Relaxed crystal structures

InAl4N5 (Cmc21), relaxed in HSEsol:
{"group": "Cmc2_1", "cell": {"a": 15.941, "b": 5.476, "c": 5.073}, "sites": [["In", "4a", 0, 0.3206, 0], ["Al", "8b", 0.2037, 0.3336, 0.0023], ["Al", "8b", 0.394, 0.3361, 0.0055], ["N", "4a", 0, 0.2963, 0.4227], ["N", "8b", 0.2001, 0.3391, 0.3794], ["N", "8b", 0.3875, 0.345, 0.3752]]}

InAl3BN5 (P21), relaxed in HSE06:
{"group": "P2_1", "cell": {"a": 5.284, "b": 4.96, "c": 8.157, "beta": 108.93}, "sites": [["In", "2a", 0.7565, 0, 0.8128], ["B", "2a", 0.916, 0.005, 0.2075], ["Al", "2a", 0.1335, -0.0019, 0.5932], ["Al", "2a", 0.3312, 0.0001, -0.0027], ["Al", "2a", 0.5261, 0.0055, 0.3897], ["N", "2a", 0.7853, 0.4331, 0.807], ["N", "2a", 0.8869, 0.3267, 0.2043], ["N", "2a", 0.1311, 0.3851, 0.6188], ["N", "2a", 0.3132, 0.3777, 0.9525], ["N", "2a", 0.542, 0.3783, 0.4167]]}

Mg4InO4N (I4/m), relaxed in HSE06:
{"group": "I4/m", "cell": {"a": 6.899, "c": 4.253}, "sites": [["In", "2a", 0, 0, 0], ["N", "2b", 0, 0, 0.5], ["Mg", "8h", 0.2006, 0.403, 0], ["O", "8h", 0.3093, 0.1011, 0]]}

InAl4N5 (I-4), relaxed in HSE06:
{"group": "I-4", "cell": {"a": 7.071, "c": 4.494}, "sites": [["In", "2a", 0, 0, 0], ["Al", "8g", 0.195, 0.4019, 0.0019], ["N", "8g", 0.1115, 0.2171, 0.2783], ["N", "2d", 0, 0.5, 0.75]]}
